Relaxed point defects in Li2AgI3 (Cmc21)

Each is one defect in a periodic cell, named by the atoms that it adds and removes. Nearby atoms may have rearranged, and its site needn't be the most stable one. Unless it was free, the lattice is the bulk crystal's, which may come from another functional.

Te in place of one I atom (Ag8I23Li16Te, charge -1), loosely relaxed in r2SCAN+rVV10:
48
Lattice="0 7.8352 -7.3971 0 7.8352 7.3971 13.5589 0 0" pbc="T T T"
I 4.475 6.567 -4.66
I 2.29 10.434 -4.721
I 11.286 10.446 -4.722
I 0.009 6.535 -4.607
I 9.101 6.583 -4.639
I 6.789 10.393 -4.536
Li 2.237 5.241 -3.708
Ag 6.79 5.26 -3.663
Li 11.342 5.259 -3.677
Li 4.462 9.153 -3.711
Li 9.12 9.174 -3.701
Ag 13.55 9.172 -3.333
I 0.004 1.315 -0.972
I 4.496 1.272 -0.975
I 9.071 1.266 -0.953
I 2.289 5.131 -0.978
I 11.296 5.156 -0.952
I 4.506 9.088 -0.971
I 9.084 9.106 -0.96
I 11.184 13.04 -0.966
I 2.379 13.054 -0.981
I 6.784 13.112 -0.852
I 6.791 5.307 -0.827
Te 0.01 9.346 -0.726
Ag 0.033 6.782 -0.132
Li 2.245 2.578 -0.039
Ag 6.778 2.61 0.03
Li 11.323 2.592 -0.049
Li 4.432 6.516 -0.032
Li 9.137 6.534 -0.018
Li 2.279 10.446 -0.026
Ag 6.79 10.403 0.009
Li 11.315 10.441 0
Ag 13.555 14.28 -0.031
Li 4.513 14.39 -0.005
Li 9.051 14.379 0.019
I 4.463 6.564 2.728
I 9.124 6.56 2.743
I 0.016 6.388 2.808
I 6.787 10.391 2.849
I 2.355 10.512 2.758
I 11.207 10.524 2.778
Ag 13.556 9.111 3.541
Li 2.269 5.142 3.675
Li 11.331 5.148 3.689
Ag 6.787 5.274 3.698
Li 4.492 9.139 3.68
Li 9.075 9.129 3.702

Te in place of one I atom (Ag8I23Li16Te, charge +1), relaxed in r2SCAN+rVV10:
48
Lattice="0 7.8352 -7.3971 0 7.8352 7.3971 13.5589 0 0" pbc="T T T"
I 4.506 6.43 -4.683
I 9.123 6.581 -4.623
I 11.43 10.403 -4.551
I 13.547 6.673 -4.491
I 6.926 10.426 -4.539
I 2.438 10.481 -4.506
Li 4.744 9.02 -3.817
Li 9.164 9.131 -3.699
Ag 6.882 5.23 -3.618
Li 11.319 5.317 -3.598
Li 2.251 5.797 -3.409
Ag 0.204 9.332 -3.222
Li 2.336 10.496 -1.383
I 4.612 9.033 -1.093
I 2.329 13.194 -1.05
I 0.101 1.427 -0.993
I 9.182 9.045 -0.964
I 9.133 1.255 -0.916
I 11.155 5.032 -0.894
I 11.293 13.139 -0.887
I 4.495 1.302 -0.823
I 2.232 5.211 -0.81
I 6.766 5.282 -0.83
I 6.821 13.095 -0.837
Te 13.255 9.162 -0.57
Ag 6.871 10.378 -0.069
Ag 6.871 2.614 0.041
Li 4.502 6.54 -0.03
Li 9.049 6.493 0.042
Ag 13.336 6.532 -0.002
Li 4.559 14.338 -0.013
Li 11.371 2.49 0.094
Li 2.279 2.629 0.086
Li 9.053 14.392 0.053
Ag 0.049 14.46 0.074
Li 11.018 10.69 0.182
I 1.46 10.023 1.425
I 4.514 6.576 2.695
I 9.129 6.593 2.767
I 6.772 10.413 2.773
I 13.492 6.303 2.85
I 11.118 10.599 2.872
Li 2.312 5.344 3.638
Ag 13.287 8.973 3.635
Ag 6.83 5.275 3.744
Li 11.204 5.136 3.779
Li 9.014 9.136 3.761
Li 5.042 8.818 3.995

Te in place of one I atom (Ag8I23Li16Te, charge +3), loosely relaxed in r2SCAN+rVV10:
48
Lattice="0 7.8352 -7.3971 0 7.8352 7.3971 13.5589 0 0" pbc="T T T"
Te 1.803 8.057 -5.842
I 13.538 6.077 -4.969
I 8.94 6.902 -4.642
I 11.567 10.497 -4.608
I 4.231 6.711 -4.512
I 6.924 10.671 -4.464
Ag 0.331 9.097 -3.814
Ag 6.919 5.307 -3.595
Li 9.236 9.457 -3.591
Li 10.875 5.438 -3.496
Li 2.171 5.271 -3.317
Li 5.738 8.675 -3.11
Li 2.156 2.643 -1.502
Ag 13.469 14.028 -1.441
I 9.016 1.367 -1.002
I 0.041 9.21 -1.029
I 2.362 12.837 -1.037
I 11.007 12.957 -0.963
I 9.042 9.141 -0.888
I 11.077 5.222 -0.842
I 6.57 5.412 -0.831
I 4.415 9.156 -0.831
I 13.503 1.184 -0.679
I 6.752 13.167 -0.676
I 2.162 5.173 -0.613
I 4.352 1.422 -0.429
Ag 13.347 6.6 -0.006
Li 11.299 10.408 -0.001
Li 4.454 14.325 -0.042
Li 8.991 14.521 0.007
Li 11.098 2.681 0.11
Ag 6.887 2.78 0.12
Li 8.867 6.61 0.089
Ag 6.757 10.45 0.082
Li 4.377 6.647 0.213
Li 2.22 10.372 0.2
I 9.138 6.795 2.776
I 11.382 10.772 2.801
I 13.529 6.538 2.898
I 4.574 6.711 2.923
I 6.745 10.52 2.909
I 2.458 10.506 3.103
Ag 13.545 9.242 3.598
Li 11.139 5.234 3.682
Li 2.365 5.443 3.674
Li 9.115 9.369 3.658
Ag 6.948 5.497 3.942
Li 4.741 9.136 4.108

Te in place of one I atom (Ag8I23Li16Te, charge +2, atomic moments summing to 0.7 μB), loosely relaxed in r2SCAN+rVV10:
48
Lattice="0 7.8352 -7.3971 0 7.8352 7.3971 13.5589 0 0" pbc="T T T"
I 9.213 6.482 -4.796
I 4.567 6.468 -4.701
I 11.316 10.44 -4.67
I 0.052 6.663 -4.45
I 6.908 10.414 -4.542
I 2.208 10.423 -4.295
Li 4.663 9.074 -3.882
Li 9.142 9.049 -3.845
Ag 6.917 5.278 -3.676
Li 11.405 5.292 -3.684
Li 2.339 5.768 -3.4
Ag 13.363 9.214 -3.101
Li 2.605 10.624 -1.42
I 4.78 8.991 -1.141
I 9.141 1.37 -0.974
I 11.121 5.118 -0.999
I 9.328 9.069 -1.044
I 2.461 13.283 -0.982
I 0.09 1.389 -0.854
I 6.802 5.304 -0.884
I 4.513 1.351 -0.813
I 2.24 5.266 -0.751
I 11.448 12.87 -0.844
I 7.076 13.078 -0.836
Te 12.679 8.95 -0.524
Li 9.345 14.521 -0.152
Ag 6.931 10.353 -0.131
Li 11.368 2.575 0.026
Li 4.562 6.538 0.029
Li 4.759 14.379 -0.026
Ag 6.855 2.671 0.068
Ag 13.32 6.326 0.123
Li 9.021 6.529 0.067
Ag 0.081 14.378 0.119
Li 2.293 2.646 0.193
Li 9.63 11.392 0.657
I 1.376 9.72 0.927
I 6.948 10.43 2.701
I 4.603 6.583 2.754
I 9.226 6.62 2.773
I 11.278 10.584 2.756
I 13.523 6.276 2.933
Li 2.389 5.341 3.706
Ag 6.93 5.264 3.714
Li 9.167 9.163 3.728
Li 11.212 5.077 3.829
Ag 13.015 8.774 3.894
Li 5.166 8.875 4.003

Te in place of one I atom (Ag8I23Li16Te, atomic moments summing to 0.7 μB), loosely relaxed in r2SCAN+rVV10:
48
Lattice="0 7.8352 -7.3971 0 7.8352 7.3971 13.5589 0 0" pbc="T T T"
I 4.459 6.57 -4.661
I 9.095 6.585 -4.687
I 0.004 6.357 -4.648
I 2.114 10.322 -4.483
I 6.774 10.398 -4.545
I 11.445 10.36 -4.536
Li 2.312 5.207 -3.658
Li 11.241 5.205 -3.689
Ag 6.781 5.268 -3.71
Li 4.474 9.157 -3.701
Li 9.1 9.177 -3.743
Ag 0.001 8.643 -3.11
I 11.213 13.136 -1.123
I 11.367 5.221 -0.954
I 4.496 9.054 -0.952
I 9.039 9.085 -0.997
I 2.306 13.008 -1.048
I 4.437 1.251 -0.889
I 9.141 1.34 -0.944
I 0.001 1.384 -0.928
I 2.331 5.116 -0.918
I 6.814 5.281 -0.869
I 6.79 13.116 -0.851
Te 13.517 9.557 -0.634
Ag 0.161 6.908 -0.523
Li 11.072 10.618 -0.056
Ag 0.002 14.364 -0.105
Ag 6.772 2.573 0.006
Li 4.531 6.496 0.026
Li 9.123 6.52 -0.044
Ag 6.77 10.416 0.037
Li 4.474 14.323 -0.013
Li 9.059 14.436 -0.042
Li 11.345 2.648 0.102
Li 2.419 10.475 0.077
Li 2.232 2.541 0.157
I 0.03 6.601 2.481
I 9.105 6.551 2.706
I 11.188 10.507 2.708
I 4.447 6.516 2.77
I 2.416 10.495 2.805
I 6.78 10.377 2.868
Li 11.393 5.221 3.498
Li 2.163 5.182 3.576
Ag 0.002 9.225 3.63
Ag 6.802 5.258 3.719
Li 9.065 9.116 3.704
Li 4.538 9.077 3.77
